Relaxed crystal structures

GaV2O6 (Cm), relaxed in r2SCAN+U:
{"group": "Cm", "cell": {"a": 9.411, "b": 3.644, "c": 6.07, "beta": 112.03}, "sites": [["Ga", "2a", 0, 0, 0], ["V", "2a", 0.1122, 0, 0.592], ["V", "2a", 0.7541, 0, 0.3196], ["O", "2a", 0.2489, 0, 0.8461], ["O", "2a", 0.2025, 0, 0.3389], ["O", "2a", 0.5743, 0, 0.0432], ["O", "2a", 0.6183, 0, 0.5205], ["O", "2a", 0.898, 0, 0.2128], ["O", "2a", 0.943, 0, 0.6623]]}

ScV2O6 (Cm), relaxed in r2SCANh:
{"group": "Cm", "cell": {"a": 10.066, "b": 3.486, "c": 6.911, "beta": 100.11}, "sites": [["Sc", "2a", 0, 0, 0], ["V", "2a", 0.2387, 0, 0.6644], ["V", "2a", 0.7425, 0, 0.3023], ["O", "2a", 0.0972, 0, 0.7475], ["O", "2a", 0.1963, 0, 0.3738], ["O", "2a", 0.369, 0, 0.8575], ["O", "2a", 0.6003, 0, 0.0916], ["O", "2a", 0.7705, 0, 0.5941], ["O", "2a", 0.8855, 0, 0.2175]]}

ScV2O6 (Cm), relaxed in r2SCANh:
{"group": "Cm", "cell": {"a": 9.436, "b": 3.605, "c": 6.541, "beta": 115.74}, "sites": [["Sc", "2a", 0, 0, 0], ["V", "2a", 0.1468, 0, 0.603], ["V", "2a", 0.7833, 0, 0.3402], ["O", "2a", 0.3034, 0, 0.8488], ["O", "2a", 0.2293, 0, 0.3643], ["O", "2a", 0.6088, 0, 0.0618], ["O", "2a", 0.6549, 0, 0.5395], ["O", "2a", 0.9267, 0, 0.252], ["O", "2a", 0.9859, 0, 0.6649]]}
